Relaxed structures from a DFT study of the I2 stacking fault on (0001) in a random wurtzite Ga0.833In0.167N alloy

They can include metastable forms and reference structures, such as a clean host or a free molecule. Learned potentials proposed many of the starting structures, and made any amorphous part.

The alloy (Ga60In12N72), relaxed in r2SCAN:
144
Lattice="9.7315 -5.6185 0 0 11.2369 0 0 1.8728 15.8272" pbc="T T T"
In 6.49 -1.931 0.291
In 4.846 0.934 0.317
Ga 8.216 0.991 0.283
Ga 0.068 3.759 0.319
Ga 6.514 3.803 0.294
Ga 4.84 6.519 0.316
Ga 1.644 6.571 0.32
Ga 3.185 9.324 0.303
Ga 0.011 9.377 0.327
Ga 1.561 0.92 0.387
Ga 3.216 3.797 0.369
Ga 8.094 6.512 0.357
N 8.248 1.016 2.221
N 6.503 3.918 2.247
N 0.145 3.682 2.255
N 3.275 3.758 2.345
N 9.726 3.768 2.294
N 1.649 6.56 2.29
N 4.84 6.573 2.283
N 8.087 6.583 2.32
N 3.2 9.325 2.278
N 6.355 -1.944 2.415
N 4.767 0.836 2.422
N 1.595 0.892 2.354
Ga 9.722 -3.753 2.927
Ga 3.209 1.856 2.939
Ga 1.646 4.702 2.938
Ga 4.885 4.739 2.929
Ga 0.063 7.529 2.94
Ga 1.616 10.257 2.945
Ga 4.773 -1.002 3.013
In 8.143 -0.953 3.002
In 6.495 1.927 3.006
Ga 8.134 4.728 2.956
Ga 3.243 7.483 2.952
Ga 6.446 7.451 2.992
N 9.603 -3.662 4.876
N 3.337 1.806 4.86
N 9.729 1.875 4.911
N 8.152 4.708 4.934
N 1.494 4.754 4.881
N 5.007 4.778 4.878
N 3.249 7.454 4.932
N 1.623 10.124 4.89
N 4.821 -0.982 4.967
N 6.464 7.501 4.955
N 8.065 -0.913 5.143
N 6.496 1.9 5.157
Ga 6.428 -1.885 5.605
Ga 9.712 -1.859 5.61
In 1.581 0.891 5.602
Ga 4.851 0.876 5.596
Ga 8.153 0.972 5.636
Ga 9.728 3.713 5.579
In 3.266 3.781 5.588
Ga 6.532 3.827 5.613
Ga 1.606 6.57 5.574
Ga 4.875 6.576 5.6
Ga 8.076 6.59 5.576
Ga 3.228 9.3 5.613
N 6.335 -1.92 7.545
N 4.704 0.839 7.543
N 1.668 6.521 7.548
N 8.11 6.616 7.546
N 8.267 1.029 7.552
N 0.157 3.657 7.551
N 6.495 3.946 7.563
N 4.841 6.55 7.576
N 3.189 9.324 7.585
N 0.02 9.379 7.551
N 1.599 0.899 7.736
N 3.27 3.714 7.718
Ga 4.782 -0.978 8.242
In 8.121 -0.968 8.233
In 6.442 1.903 8.178
Ga 8.163 4.754 8.172
Ga 0.107 7.517 8.206
Ga 3.244 7.477 8.219
Ga 6.451 7.493 8.189
Ga 9.73 -3.765 8.258
Ga 3.209 1.84 8.294
Ga 1.659 4.672 8.259
Ga 4.847 4.713 8.26
Ga 1.614 10.27 8.27
N 8.248 4.768 10.108
N 6.469 7.647 10.135
N 9.708 -3.728 10.218
N 4.846 -0.932 10.226
N 3.227 1.838 10.25
N 4.751 4.609 10.215
N 1.617 4.662 10.235
N 0.178 7.429 10.152
N 3.272 7.493 10.189
N 1.642 10.284 10.237
N 6.379 1.787 10.31
N 8.127 -0.913 10.382
Ga 1.611 2.78 10.824
Ga 3.211 5.643 10.847
Ga 8.095 -2.805 10.868
Ga 3.238 -0.015 10.877
Ga 6.463 -0.043 10.94
Ga 4.823 2.768 10.899
In 8.166 2.789 10.873
Ga 0.047 5.629 10.88
In 6.481 5.656 10.882
Ga 1.685 8.429 10.875
Ga 4.848 8.455 10.851
Ga 0.056 11.269 10.87
N 7.967 -2.928 12.802
N 3.241 -0.028 12.838
N 1.605 2.657 12.751
N 9.72 5.609 12.85
N 0.03 5.771 12.83
N 3.234 5.781 12.798
N 4.838 8.429 12.83
N 1.635 8.479 12.846
N 6.516 -0.043 12.921
N 5.001 2.741 12.861
N 8.153 2.839 13.006
N 6.463 5.606 13.017
Ga 6.449 -1.941 13.491
In 9.677 -1.878 13.504
Ga 1.622 0.883 13.505
Ga 4.863 0.88 13.464
Ga 8.134 0.967 13.533
In 3.24 3.77 13.494
Ga 8.107 6.519 13.545
Ga 1.635 6.647 13.513
Ga 4.849 6.594 13.538
Ga 0.045 9.393 13.535
Ga 3.251 9.367 13.505
Ga 6.536 3.742 13.566
N 4.723 0.844 15.382
N 6.481 9.166 15.438
N 1.604 0.95 15.489
N 8.242 1 15.489
N 6.615 3.816 15.514
N 4.839 6.533 15.506
N 1.643 6.598 15.487
N 8.152 6.556 15.504
N 3.249 9.343 15.478
N 0.081 9.413 15.492
N 9.689 -1.874 15.636
N 3.07 3.84 15.613

The alloy (Ga60In12N72), relaxed in r2SCAN:
144
Lattice="9.7315 -5.6185 0 0 11.2369 0 1.6219 -0.9364 15.8255" pbc="T T T"
In 6.492 -1.935 0.297
In 4.845 0.926 0.315
Ga 8.214 0.988 0.285
Ga 0.065 3.758 0.324
Ga 6.516 3.804 0.292
Ga 9.743 3.759 0.326
Ga 4.842 6.521 0.313
Ga 1.642 6.571 0.323
Ga 3.186 9.32 0.305
Ga 1.563 0.918 0.387
Ga 3.214 3.796 0.368
Ga 8.098 6.512 0.356
N 8.248 1.012 2.225
N 6.505 3.918 2.245
N 8.088 -4.652 2.317
N 9.875 -1.936 2.261
N 3.275 3.757 2.345
N 9.726 3.769 2.294
N 1.649 6.561 2.293
N 4.841 6.576 2.279
N 3.201 9.324 2.28
N 6.357 -1.945 2.42
N 4.766 0.832 2.42
N 1.595 0.892 2.355
Ga 9.723 -3.754 2.928
Ga 3.211 1.854 2.937
Ga 9.793 1.912 2.941
Ga 1.648 4.701 2.94
Ga 4.887 4.742 2.924
Ga 1.616 10.257 2.946
Ga 4.773 -1.004 3.017
In 8.142 -0.954 3.013
In 6.493 1.927 3.001
Ga 8.134 4.731 2.954
Ga 6.448 7.449 2.991
Ga 3.244 7.482 2.953
N 9.605 -3.662 4.878
N 3.341 1.803 4.858
N 9.726 1.879 4.915
N 8.15 4.716 4.93
N 1.502 4.755 4.886
N 5.013 4.783 4.871
N 3.25 7.453 4.932
N 1.621 10.126 4.891
N 4.821 -0.986 4.972
N 6.467 7.495 4.951
N 8.063 -0.918 5.159
N 6.495 1.898 5.152
Ga 8.079 -4.643 5.585
Ga 6.422 -1.903 5.609
Ga 9.722 -1.861 5.609
In 1.584 0.894 5.604
Ga 4.854 0.874 5.599
Ga 8.149 0.974 5.639
Ga 9.719 3.724 5.575
In 3.282 3.779 5.583
Ga 6.534 3.826 5.605
Ga 1.606 6.575 5.574
Ga 4.878 6.578 5.604
Ga 3.223 9.297 5.612
N 6.322 -1.959 7.549
N 4.707 0.83 7.548
N 9.727 3.791 7.545
N 6.499 3.941 7.547
N 1.659 6.534 7.548
N 8.12 -4.605 7.559
N 9.91 -1.958 7.551
N 8.259 1.027 7.56
N 4.842 6.559 7.58
N 3.176 9.319 7.583
N 1.607 0.91 7.739
N 3.316 3.714 7.712
Ga 4.778 -0.996 8.228
In 8.11 -0.991 8.186
In 6.436 1.906 8.191
Ga 9.825 1.93 8.189
Ga 1.701 4.672 8.227
Ga 8.132 4.772 8.183
Ga 3.238 7.474 8.23
Ga 6.457 7.468 8.237
Ga 9.747 -3.752 8.278
Ga 3.219 1.845 8.301
Ga 4.881 4.733 8.267
Ga 1.603 10.275 8.255
N 9.87 1.962 10.122
N 8.098 4.848 10.13
N 4.834 -0.978 10.201
N 1.774 4.626 10.169
N 4.9 4.697 10.225
N 3.262 7.483 10.207
N 6.476 7.494 10.218
N 1.61 10.298 10.214
N 9.739 -3.716 10.252
N 7.996 -1.029 10.314
N 3.243 1.843 10.268
N 6.346 1.79 10.332
Ga 9.731 -5.601 10.831
Ga 3.235 -0.041 10.827
Ga 8.095 -2.863 10.92
Ga 6.431 -0.064 10.907
In 9.769 -0.013 10.891
Ga 1.651 2.813 10.858
Ga 4.814 2.845 10.89
In 8.101 2.858 10.888
Ga 3.293 5.629 10.87
Ga 6.48 5.653 10.864
Ga 4.86 8.411 10.853
Ga 1.682 8.455 10.877
N 3.235 -0.158 12.753
N 1.637 2.958 12.813
N 4.843 2.982 12.832
N 9.598 5.512 12.774
N 6.464 5.623 12.838
N 3.247 5.676 12.844
N 4.864 8.397 12.821
N 8.147 -2.86 12.902
N 6.621 -0.084 12.87
N 1.613 8.419 12.853
N 9.769 0.031 13.019
N 8.086 2.803 13.024
Ga 6.489 -1.942 13.459
Ga 9.751 -1.844 13.532
In 1.576 0.931 13.501
In 4.866 0.961 13.495
Ga 9.732 3.719 13.536
Ga 3.238 3.843 13.515
Ga 6.469 3.788 13.546
Ga 8.08 6.486 13.485
Ga 1.661 6.587 13.541
Ga 4.87 6.556 13.5
Ga 3.25 9.307 13.505
Ga 8.151 0.935 13.569
N 6.348 -1.976 15.378
N 8.107 6.356 15.433
N 3.229 -1.862 15.489
N 9.862 -1.812 15.487
N 8.235 1.006 15.517
N 6.461 3.724 15.511
N 9.776 3.75 15.497
N 3.257 3.789 15.489
N 4.869 6.531 15.474
N 1.701 6.603 15.496
N 11.314 -4.683 15.632
N 4.693 1.029 15.614

The alloy (Ga60In12N72), relaxed in r2SCAN:
144
Lattice="9.7315 -5.6185 0 0 11.2369 0 -1.6219 -0.9364 15.8263" pbc="T T T"
In 6.491 -1.935 0.298
In 4.845 0.926 0.321
Ga 8.215 0.987 0.285
Ga 0.07 3.756 0.324
Ga 6.514 3.806 0.293
Ga 4.846 6.525 0.315
Ga 1.643 6.57 0.319
Ga 3.194 9.326 0.304
Ga 0.013 9.379 0.323
Ga 1.57 0.919 0.392
Ga 3.214 3.794 0.368
Ga 8.096 6.513 0.355
N 8.248 1.013 2.225
N 6.504 3.92 2.247
N 8.086 -4.653 2.316
N 3.204 -1.91 2.281
N 0.147 3.682 2.261
N 3.274 3.756 2.345
N 1.649 6.56 2.288
N 4.843 6.578 2.281
N -0.007 9.388 2.289
N 6.355 -1.945 2.421
N 4.765 0.834 2.426
N 1.599 0.893 2.359
Ga 1.614 -0.983 2.943
Ga -0.011 1.863 2.925
Ga 3.211 1.858 2.947
Ga 1.649 4.704 2.942
Ga 4.883 4.743 2.925
Ga 0.064 7.531 2.937
Ga 3.241 7.481 2.948
Ga 6.45 -3.787 2.995
Ga 4.774 -1.002 3.023
In 8.143 -0.955 3.007
In 6.494 1.928 3.002
Ga 8.136 4.731 2.954
N 1.611 -1.119 4.887
N 3.339 1.808 4.87
N -0.135 1.949 4.874
N 8.153 4.712 4.93
N 1.5 4.759 4.888
N 4.999 4.787 4.872
N -0.004 7.498 4.907
N 3.24 7.451 4.926
N 6.47 -3.74 4.956
N 4.822 -0.984 4.98
N 8.067 -0.922 5.151
N 6.494 1.902 5.154
Ga 8.076 -4.654 5.595
Ga 3.216 -1.943 5.601
Ga 6.429 -1.898 5.616
In 1.576 0.886 5.589
Ga 4.855 0.878 5.607
Ga 8.155 0.971 5.621
Ga -0.007 3.749 5.601
In 3.271 3.784 5.602
Ga 6.528 3.838 5.594
Ga 1.597 6.577 5.588
Ga 4.871 6.59 5.595
Ga -0.016 9.331 5.59
N 8.268 1.021 7.53
N 0.192 3.634 7.535
N 6.482 3.971 7.529
N 8.113 -4.632 7.577
N 3.168 -1.922 7.562
N 6.341 -1.943 7.564
N 4.715 0.843 7.566
N 1.642 6.54 7.572
N 4.835 6.591 7.562
N -0.011 9.38 7.571
N 1.592 0.883 7.717
N 3.289 3.723 7.741
In 6.468 1.937 8.148
Ga 6.459 -3.762 8.234
Ga 4.762 -1.003 8.207
In 8.151 -0.984 8.176
Ga 8.126 4.739 8.214
Ga 4.861 4.768 8.238
Ga 0.064 7.526 8.248
Ga 3.229 7.483 8.233
Ga 1.603 -0.979 8.256
Ga 0.01 1.844 8.271
Ga 3.187 1.831 8.284
Ga 1.666 4.682 8.258
N 6.508 -3.725 10.219
N 1.602 -0.987 10.218
N 4.746 -1.032 10.162
N -0.011 1.846 10.244
N 3.111 1.786 10.234
N 1.638 4.701 10.217
N 8.108 4.699 10.183
N 4.852 4.86 10.171
N 0.027 7.496 10.221
N 3.229 7.497 10.214
N 8.267 -1.007 10.295
N 6.6 1.963 10.264
Ga 0.002 -0.038 10.817
Ga 6.496 5.639 10.831
Ga 4.86 -2.854 10.867
Ga 8.139 -2.829 10.889
Ga 3.207 -0.062 10.858
In 6.489 -0.04 10.908
Ga 1.575 2.838 10.853
In 4.814 2.871 10.918
Ga 8.173 2.853 10.887
Ga 0.052 5.64 10.898
Ga 3.222 5.66 10.867
Ga 1.625 8.412 10.873
N 0.004 -0.159 12.745
N 8.132 -2.685 12.839
N 3.401 -0.081 12.825
N 1.612 2.974 12.804
N 6.365 5.513 12.774
N 3.22 5.628 12.841
N 1.632 8.399 12.834
N 4.915 -2.849 12.863
N 8.114 2.811 12.867
N 0.016 5.68 12.866
N 6.524 0.021 13.034
N 4.832 2.807 13.047
Ga 3.261 -1.936 13.443
In 8.078 -4.707 13.517
Ga 6.516 -1.853 13.539
In 1.642 0.956 13.479
Ga 8.15 0.969 13.539
Ga 6.49 3.718 13.537
Ga 0.004 3.835 13.509
Ga 4.843 6.494 13.469
Ga 1.634 6.562 13.515
Ga 0.017 9.31 13.511
Ga 4.913 0.936 13.575
Ga 3.22 3.794 13.554
N 3.111 -1.969 15.365
N 4.865 6.361 15.422
N 6.62 -1.816 15.494
N 4.989 1.006 15.523
N 3.213 3.728 15.517
N 0.018 3.786 15.486
N 6.531 3.751 15.499
N 1.629 6.536 15.485
N -1.543 6.603 15.496
N -0.009 9.378 15.494
N 8.075 -4.688 15.645
N 1.454 1.028 15.602

The alloy (Ga60In12N72), relaxed in r2SCAN:
144
Lattice="9.7315 -5.6185 0 0 11.2369 0 1.6219 0.9364 15.82" pbc="T T T"
In 6.497 -1.916 0.295
In 4.867 0.938 0.308
Ga 8.222 0.99 0.302
Ga 0.077 3.754 0.326
Ga 6.52 3.813 0.312
Ga 9.726 3.752 0.31
Ga 4.844 6.533 0.321
Ga 8.091 6.514 0.34
Ga 1.636 6.564 0.309
Ga 3.176 9.32 0.316
Ga 1.565 0.911 0.398
Ga 3.227 3.795 0.358
N 8.247 1.014 2.235
N 9.879 -1.937 2.262
N 3.279 3.76 2.339
N 9.72 3.766 2.283
N 6.506 3.92 2.259
N 1.644 6.56 2.282
N 4.842 6.579 2.286
N 8.087 6.581 2.307
N 3.199 9.326 2.286
N 6.36 -1.941 2.418
N 4.773 0.838 2.417
N 1.598 0.89 2.362
Ga 9.722 -3.757 2.922
Ga 3.214 1.858 2.935
Ga 9.795 1.912 2.941
Ga 1.651 4.703 2.936
Ga 4.885 4.743 2.931
Ga 3.239 7.481 2.948
Ga 1.612 10.254 2.943
Ga 4.775 -1 3.012
In 8.145 -0.955 3.014
In 6.495 1.93 3.017
Ga 8.136 4.733 2.958
Ga 6.452 7.451 2.988
N 9.602 -3.666 4.871
N 3.34 1.81 4.858
N 9.727 1.879 4.913
N 8.154 4.714 4.935
N 1.498 4.76 4.882
N 5.006 4.781 4.881
N 3.243 7.453 4.925
N 6.471 7.495 4.948
N 1.619 10.125 4.887
N 4.822 -0.985 4.967
N 8.062 -0.917 5.158
N 6.495 1.904 5.17
Ga 6.421 -1.902 5.607
Ga 9.72 -1.866 5.598
In 1.583 0.893 5.597
Ga 4.848 0.874 5.598
Ga 8.156 0.974 5.641
Ga 9.726 3.718 5.579
In 3.267 3.784 5.595
Ga 6.535 3.838 5.617
Ga 1.603 6.577 5.581
Ga 4.873 6.586 5.591
Ga 8.08 6.591 5.589
Ga 3.223 9.296 5.604
N 6.323 -1.963 7.549
N 9.904 -1.973 7.532
N 4.696 0.83 7.545
N 9.75 3.776 7.547
N 8.268 1.026 7.564
N 6.5 3.967 7.569
N 1.652 6.541 7.559
N 4.834 6.575 7.555
N 8.125 6.618 7.566
N 3.183 9.316 7.57
N 1.607 0.902 7.731
N 3.273 3.731 7.731
Ga 4.777 -1 8.227
In 8.117 -1 8.171
In 6.434 1.912 8.152
Ga 9.824 1.928 8.222
Ga 4.849 4.76 8.241
Ga 8.176 4.759 8.196
Ga 3.239 7.479 8.232
Ga 6.455 7.455 8.228
Ga 9.752 -3.759 8.278
Ga 3.207 1.851 8.298
Ga 1.642 4.688 8.252
Ga 1.626 10.272 8.258
N 8.282 4.767 10.146
N 9.758 -3.738 10.249
N 4.847 -0.992 10.195
N 9.866 1.957 10.174
N 1.559 4.711 10.213
N 4.743 4.787 10.175
N 6.485 7.441 10.203
N 3.255 7.497 10.21
N 1.68 10.293 10.215
N 8.079 -1.103 10.287
N 6.342 1.806 10.269
N 3.219 1.881 10.259
Ga 1.627 0.904 10.85
Ga 3.195 3.788 10.799
Ga 6.445 -1.942 10.865
Ga 9.723 -1.89 10.888
Ga 4.788 0.859 10.861
In 8.144 0.919 10.914
In 6.508 3.826 10.865
Ga 9.812 3.781 10.86
Ga 1.658 6.568 10.864
Ga 4.85 6.586 10.877
Ga 8.143 6.582 10.857
Ga 3.251 9.339 10.871
N 3.226 3.907 12.73
N 6.46 -1.926 12.831
N 9.594 -1.787 12.84
N 1.628 0.782 12.804
N 4.829 0.775 12.805
N 9.772 3.731 12.832
N 8.134 6.549 12.827
N 1.622 6.578 12.837
N 3.259 9.311 12.844
N 4.895 6.565 12.853
N 6.645 3.829 12.989
N 8.092 0.955 13.058
Ga 8.072 -2.838 13.466
Ga 3.23 -0.086 13.509
Ga 6.453 -0.074 13.469
Ga 9.752 0.038 13.533
In 1.591 2.794 13.508
In 4.86 2.799 13.492
Ga 9.729 5.583 13.486
Ga 3.256 5.684 13.487
Ga 6.519 5.671 13.546
Ga 1.645 8.428 13.488
Ga 4.866 8.411 13.511
Ga 8.196 2.84 13.567
N 6.335 -0.1 15.388
N 8.101 8.252 15.42
N 3.216 0.004 15.49
N 9.882 0.069 15.487
N 8.264 2.899 15.515
N 6.478 5.613 15.512
N 9.758 5.622 15.461
N 3.268 5.651 15.468
N 4.863 8.404 15.481
N 1.689 8.465 15.456
N 11.321 -2.815 15.639
N 4.697 2.891 15.615

The alloy (Ga60In12N72), relaxed in r2SCAN:
144
Lattice="9.7315 -5.6185 0 0 11.2369 0 -1.6219 0.9364 15.8245" pbc="T T T"
In 6.48 -1.927 0.302
In 4.859 0.923 0.313
Ga 8.208 0.992 0.293
Ga 0.063 3.764 0.324
Ga 6.521 3.797 0.294
Ga 4.844 6.511 0.301
Ga 1.646 6.564 0.333
Ga 3.179 9.319 0.297
Ga 0.002 9.384 0.33
Ga 1.563 0.921 0.383
Ga 3.236 3.784 0.364
Ga 8.091 6.525 0.353
N 8.238 1.015 2.23
N 6.504 3.914 2.245
N 8.084 -4.651 2.315
N 0.139 3.686 2.262
N 3.281 3.755 2.341
N 1.647 6.56 2.298
N 4.84 6.57 2.272
N 3.198 9.325 2.274
N -0.01 9.391 2.296
N 6.352 -1.944 2.422
N 4.769 0.833 2.419
N 1.595 0.894 2.351
Ga -0.011 1.865 2.925
Ga 3.211 1.855 2.934
Ga 1.649 4.7 2.935
Ga 4.886 4.739 2.928
Ga 0.059 7.531 2.938
Ga 3.243 7.481 2.946
Ga 1.615 10.259 2.941
Ga 4.769 -1.003 3.016
In 8.137 -0.953 3.015
In 6.489 1.929 3.017
Ga 8.131 4.734 2.955
Ga 6.446 7.448 2.988
N 3.338 1.808 4.855
N -0.129 1.953 4.875
N 8.152 4.714 4.932
N 1.499 4.757 4.881
N 5.008 4.781 4.876
N -0.005 7.495 4.91
N 3.246 7.454 4.924
N 6.469 7.496 4.949
N 1.622 10.126 4.886
N 4.82 -0.985 4.969
N 8.061 -0.918 5.162
N 6.495 1.902 5.168
Ga 8.078 -4.647 5.588
Ga 6.418 -1.902 5.612
In 1.584 0.893 5.601
Ga 4.846 0.874 5.596
Ga 8.156 0.974 5.642
Ga -0.009 3.754 5.602
In 3.27 3.781 5.59
Ga 6.535 3.836 5.614
Ga 1.604 6.575 5.576
Ga 4.875 6.585 5.592
Ga -0.006 9.336 5.573
Ga 3.223 9.297 5.608
N 4.694 0.836 7.541
N 0.18 3.65 7.538
N 0.018 9.391 7.541
N 8.12 -4.62 7.568
N 6.315 -1.957 7.555
N 8.269 1.027 7.565
N 6.5 3.962 7.563
N 1.657 6.537 7.555
N 4.838 6.574 7.557
N 3.182 9.319 7.574
N 1.608 0.903 7.735
N 3.282 3.726 7.724
Ga 4.769 -0.984 8.234
In 8.116 -0.999 8.168
In 6.433 1.91 8.153
Ga 8.171 4.75 8.192
Ga 4.854 4.756 8.24
Ga 0.099 7.544 8.219
Ga 3.241 7.478 8.227
Ga 6.453 7.462 8.233
Ga 0.017 1.86 8.271
Ga 3.211 1.851 8.305
Ga 1.664 4.686 8.255
Ga 1.619 10.271 8.256
N 8.271 4.747 10.14
N 4.824 -0.954 10.205
N 1.663 -0.946 10.21
N 0.015 1.882 10.239
N 1.611 4.703 10.219
N 4.757 4.783 10.171
N 3.263 7.497 10.201
N 6.484 7.463 10.215
N 0.152 7.567 10.173
N 8.082 -1.108 10.286
N 6.348 1.798 10.267
N 3.218 1.877 10.268
Ga 8.136 -4.673 10.839
Ga 1.61 0.906 10.834
Ga 3.242 3.768 10.838
Ga 6.419 -1.901 10.859
Ga 4.794 0.895 10.91
In 8.156 0.916 10.9
Ga 0.02 3.741 10.851
In 6.502 3.808 10.886
Ga 1.676 6.561 10.87
Ga 4.855 6.582 10.866
Ga 3.236 9.338 10.854
Ga 0.072 9.389 10.866
N 6.319 -1.787 12.819
N 1.593 0.791 12.782
N 3.401 3.816 12.801
N -0.001 3.91 12.774
N 8.113 6.418 12.795
N 4.896 6.548 12.835
N 1.657 6.559 12.849
N 0.015 9.322 12.845
N 3.223 9.312 12.819
N 4.828 0.941 12.893
N 8.119 0.966 13.028
N 6.54 3.744 13.01
Ga 3.211 -0.071 13.437
In 8.063 -2.799 13.498
Ga 6.467 0.041 13.525
In 1.651 2.806 13.482
Ga 4.921 2.817 13.516
Ga 3.281 5.636 13.496
Ga 6.493 5.611 13.535
Ga 0.036 5.679 13.546
Ga 1.627 8.409 13.498
Ga 4.819 8.394 13.475
Ga -0.008 11.171 13.495
Ga 8.154 2.827 13.577
N 3.095 -0.101 15.36
N 4.854 8.246 15.424
N 6.603 0.067 15.487
N 4.992 2.879 15.478
N 0.036 5.648 15.513
N 3.238 5.585 15.475
N 6.52 5.636 15.497
N 1.623 8.398 15.473
N -1.543 8.476 15.525
N -0.025 11.249 15.482
N 8.07 -2.805 15.634
N 1.463 2.889 15.605

The alloy (Ga60In12N72), relaxed in r2SCAN:
144
Lattice="9.7315 -5.6185 0 0 11.2369 0 0 -1.8728 15.8262" pbc="T T T"
In 6.491 -1.896 0.303
In 4.85 0.937 0.312
Ga 8.212 0.996 0.282
Ga 0.062 3.766 0.307
Ga 6.52 3.798 0.306
Ga 4.848 6.52 0.311
Ga 1.65 6.561 0.321
Ga 3.185 9.321 0.297
Ga 0.012 9.37 0.331
Ga 8.09 -4.711 0.363
Ga 1.557 0.916 0.385
Ga 3.221 3.787 0.362
N 8.242 1.014 2.221
N 0.138 3.685 2.247
N 8.086 -4.652 2.323
N 3.201 -1.912 2.274
N 3.275 3.754 2.34
N 9.727 3.765 2.297
N 6.504 3.911 2.255
N 1.649 6.557 2.289
N 4.841 6.571 2.28
N 6.356 -1.938 2.422
N 4.768 0.835 2.419
N 1.593 0.891 2.353
Ga 9.721 -3.752 2.924
Ga 1.617 -0.981 2.944
Ga 3.208 1.855 2.935
Ga 1.646 4.699 2.93
Ga 4.884 4.738 2.927
Ga 0.062 7.527 2.938
Ga 3.242 7.481 2.947
Ga 6.447 -3.785 2.988
Ga 4.77 -1.002 3.016
In 8.142 -0.952 3.012
In 6.493 1.924 3.019
Ga 8.135 4.73 2.955
N 6.467 -3.739 4.95
N 9.602 -3.664 4.875
N 1.621 -1.11 4.89
N 3.338 1.809 4.856
N 9.727 1.878 4.911
N 8.153 4.714 4.933
N 1.496 4.756 4.874
N 5.005 4.78 4.875
N 3.244 7.456 4.926
N 4.82 -0.986 4.969
N 8.061 -0.919 5.153
N 6.497 1.902 5.172
Ga 8.076 -4.646 5.586
Ga 3.223 -1.938 5.613
Ga 6.421 -1.898 5.611
Ga 9.72 -1.862 5.602
In 1.582 0.894 5.601
Ga 4.846 0.872 5.595
Ga 8.159 0.967 5.639
Ga 9.725 3.719 5.578
In 3.266 3.784 5.588
Ga 6.534 3.841 5.614
Ga 1.604 6.571 5.574
Ga 4.873 6.583 5.589
N 4.699 0.83 7.539
N 0.176 3.652 7.534
N 8.114 -4.618 7.564
N 6.322 -1.95 7.555
N 3.182 -1.914 7.584
N 8.278 1.013 7.558
N 6.498 3.971 7.566
N 1.657 6.527 7.55
N 4.833 6.568 7.553
N 0.015 9.397 7.551
N 1.608 0.91 7.736
N 3.277 3.728 7.72
In 6.445 1.911 8.122
Ga 6.442 -3.772 8.222
Ga 4.779 -0.987 8.243
In 8.123 -1.005 8.197
Ga 4.844 4.751 8.249
Ga 8.166 4.761 8.206
Ga 0.102 7.539 8.206
Ga 3.236 7.473 8.218
Ga 1.618 -0.954 8.265
Ga 0.009 1.864 8.264
Ga 3.22 1.855 8.294
Ga 1.657 4.677 8.266
N 6.451 -3.767 10.193
N 9.727 -3.732 10.22
N 4.844 -0.964 10.226
N 1.661 -0.915 10.233
N 6.385 1.8 10.225
N 3.249 1.879 10.248
N 1.596 4.684 10.237
N 4.737 4.767 10.187
N 8.262 4.773 10.168
N 3.25 7.488 10.184
N 0.162 7.563 10.15
N 8.103 -1.119 10.321
Ga 8.098 -4.625 10.838
Ga 3.232 -1.908 10.834
Ga 1.615 0.965 10.814
Ga 0.07 9.379 10.843
Ga 6.443 -1.918 10.892
Ga 4.838 0.904 10.878
In 8.174 0.917 10.895
Ga 0.026 3.709 10.913
Ga 3.22 3.748 10.87
In 6.495 3.797 10.88
Ga 1.673 6.549 10.865
Ga 4.836 6.574 10.856
N 1.593 1.094 12.744
N 7.948 -4.587 12.8
N 3.215 -2.021 12.779
N 5.003 0.993 12.836
N 1.647 6.507 12.843
N 4.851 6.513 12.823
N 0.004 9.216 12.8
N 6.448 -1.862 12.878
N 3.278 3.746 12.851
N 0.013 3.765 12.874
N 8.166 0.922 13.021
N 6.524 3.738 13.006
Ga 4.837 -2.87 13.44
In 9.674 -5.619 13.497
Ga 8.102 -2.755 13.482
In 3.238 -0.005 13.482
Ga 6.538 0.008 13.524
Ga 4.886 2.815 13.536
Ga 1.641 2.869 13.504
Ga 0.053 5.61 13.543
Ga 3.258 5.597 13.498
Ga 6.448 5.611 13.511
Ga 1.618 8.352 13.496
Ga 8.132 2.78 13.576
N 4.719 -2.897 15.362
N 8.239 -2.728 15.449
N 6.613 0.073 15.485
N 1.648 2.842 15.481
N 4.85 2.777 15.507
N 8.153 2.819 15.53
N 6.481 5.464 15.457
N 3.251 5.592 15.474
N 0.086 5.653 15.499
N 1.6 8.436 15.483
N 9.688 -5.616 15.632
N 3.07 0.083 15.606
